Relaxed structures: Im-3m Ta(110) on P-6m2 MoP(0001)

6 cells of Ta(110) on 5 of MoP(0001), with [1-1-1] along [1-100]; the film is strained by +0.1% and −2.0% in the plane and +1.1% along its normal. The learned potential PET-MAD placed the film on the substrate, for up to three pairs of terminations. DFT then relaxed up to 6 Å on each side of the interface, with the rest of the substrate held and the rest of the film rigid, and the same atoms of each slab alone.

The interface (Mo20P20Ta30), relaxed in r2SCAN+rVV10:
70
Lattice="0 5.5932 0 -8.073 -2.7966 0 0 0 35.84" pbc="T T F"
P -8.072 -0.935 6.566
P -4.843 -0.935 6.566
P -6.458 1.862 6.566
P -3.228 1.862 6.566
P -1.614 4.659 6.566
Mo -6.459 -0.003 8.157
Mo -3.23 -0.003 8.157
Mo -4.844 2.793 8.157
Mo -1.615 2.793 8.157
Mo 0 5.59 8.157
P -4.844 -0.932 9.745
P -6.458 1.864 9.745
P -3.229 1.864 9.745
P 0 1.864 9.745
P -1.615 4.661 9.745
Mo -6.458 0 11.34
Mo -3.229 0 11.34
Mo 0 0 11.34
Mo -4.844 2.797 11.34
Mo -1.615 2.797 11.34
P -8.072 -0.932 12.93
P -4.847 -0.924 12.924
P -6.473 1.872 12.927
P -3.234 1.866 12.924
P -1.617 4.65 12.927
Mo -6.462 0.015 14.508
Mo -3.226 -0.005 14.506
Mo -0.024 0 14.513
Mo -4.864 2.801 14.495
Mo -1.621 2.778 14.515
P -4.827 -0.926 16.096
P -3.292 1.85 16.116
P -6.511 1.911 16.121
P -1.642 4.592 16.143
P -8.027 -0.912 16.168
Mo -3.231 -0.025 17.701
Mo -0.1 -0.004 17.694
Mo -6.321 0.1 17.673
Mo -1.664 2.649 17.684
Mo -4.926 2.857 17.661
Ta -4.357 -1.219 19.945
Ta -1.629 0.839 19.916
Ta -4.315 1.554 19.917
Ta -6.93 2.446 20.002
Ta -7.133 -0.347 20.053
Ta -1.631 3.698 20.054
Ta -3.003 -0.223 22.322
Ta -5.646 3.501 22.343
Ta -5.699 0.708 22.367
Ta -0.315 1.646 22.353
Ta -2.993 2.568 22.352
Ta -0.284 4.44 22.385
Ta -4.337 -1.157 24.703
Ta -7.028 -0.225 24.703
Ta -1.646 0.707 24.703
Ta -4.337 1.639 24.703
Ta -7.028 2.571 24.703
Ta -1.646 3.504 24.703
Ta -2.992 -0.224 27.085
Ta -5.683 0.708 27.085
Ta -0.301 1.64 27.085
Ta -2.992 2.572 27.085
Ta -5.683 3.504 27.085
Ta -0.301 4.437 27.085
Ta -4.338 -1.159 29.316
Ta -7.029 -0.227 29.316
Ta -1.647 0.705 29.316
Ta -4.338 1.637 29.316
Ta -7.029 2.569 29.316
Ta -1.647 3.502 29.316

The strained slab of Im-3m Ta(110) alone (Ta30), relaxed in r2SCAN+rVV10:
30
Lattice="0 5.5932 0 -8.073 -2.7966 0 0 0 22.4" pbc="T T F"
Ta -4.424 -1.162 6.589
Ta -7.115 -0.229 6.59
Ta -1.733 0.703 6.59
Ta -4.424 1.635 6.589
Ta -7.115 2.568 6.589
Ta -1.733 3.499 6.59
Ta -3.078 -0.23 8.852
Ta -5.769 0.702 8.852
Ta -0.387 1.635 8.853
Ta -3.078 2.567 8.852
Ta -5.769 3.499 8.852
Ta -0.387 4.431 8.852
Ta -4.424 -1.162 11.202
Ta -7.115 -0.23 11.202
Ta -1.733 0.702 11.202
Ta -4.424 1.635 11.202
Ta -7.115 2.567 11.202
Ta -1.733 3.499 11.202
Ta -3.079 -0.229 13.584
Ta -5.77 0.703 13.584
Ta -0.388 1.635 13.584
Ta -3.079 2.568 13.584
Ta -5.77 3.5 13.584
Ta -0.388 4.432 13.584
Ta -4.426 -1.164 15.815
Ta -7.117 -0.232 15.815
Ta -1.735 0.7 15.815
Ta -4.426 1.633 15.815
Ta -7.117 2.565 15.815
Ta -1.735 3.497 15.815

The interface (Mo20P20Ta30), relaxed in r2SCAN+rVV10:
70
Lattice="0 5.5932 0 -8.073 -2.7966 0 0 0 35.84" pbc="T T F"
Mo -8.072 -2.796 6.705
Mo -6.457 0.001 6.705
Mo -3.228 0.001 6.705
Mo -4.842 2.797 6.705
Mo -1.613 2.797 6.705
P -4.843 -0.93 8.133
P -6.458 1.867 8.133
P -3.228 1.867 8.133
P 0.001 1.866 8.133
P -1.614 4.663 8.133
Mo -6.458 0 9.8
Mo -3.229 0 9.8
Mo 0 0 9.8
Mo -4.844 2.797 9.8
Mo -1.615 2.797 9.8
P -4.844 -0.932 11.379
P -6.458 1.864 11.379
P -3.229 1.864 11.379
P 0 1.864 11.379
P -1.615 4.661 11.379
Mo -6.458 -0.008 12.977
Mo -3.222 0.002 12.985
Mo -0.004 -0.001 12.984
Mo -4.839 2.794 12.982
Mo -1.622 2.798 12.985
P -6.456 1.857 14.544
P -4.825 -0.943 14.583
P -3.231 1.875 14.576
P -0.028 1.863 14.568
P -1.609 4.666 14.569
Mo -6.471 -0.025 16.11
Mo -3.188 0.028 16.146
Mo -8.057 2.771 16.157
Mo -4.866 2.764 16.157
Mo -1.645 2.833 16.177
P -4.819 -0.923 17.666
P -6.515 1.749 17.746
P 0 1.823 17.671
P -3.266 1.884 17.781
P -1.559 4.774 17.823
Ta -7.834 2.809 19.676
Ta -5.057 1.864 19.763
Ta -2.38 3.511 19.777
Ta -7.728 0.018 19.853
Ta -2.454 0.713 19.854
Ta -5.093 -0.99 20.068
Ta -1.051 4.583 22.15
Ta -6.417 0.869 22.191
Ta -1.057 1.792 22.179
Ta -3.753 2.72 22.186
Ta -6.483 -1.935 22.261
Ta -3.724 -0.068 22.256
Ta -5.097 -1.003 24.543
Ta -7.788 -0.07 24.543
Ta -2.406 0.862 24.543
Ta -5.097 1.794 24.543
Ta -7.788 2.726 24.543
Ta -2.406 3.658 24.543
Ta -6.444 -1.934 26.925
Ta -3.752 -0.07 26.925
Ta -6.444 0.863 26.925
Ta -1.062 1.795 26.925
Ta -3.752 2.727 26.925
Ta -1.062 4.591 26.925
Ta -5.099 -1.005 29.156
Ta -7.79 -0.072 29.156
Ta -2.408 0.86 29.156
Ta -5.099 1.792 29.156
Ta -7.79 2.724 29.156
Ta -2.408 3.656 29.156
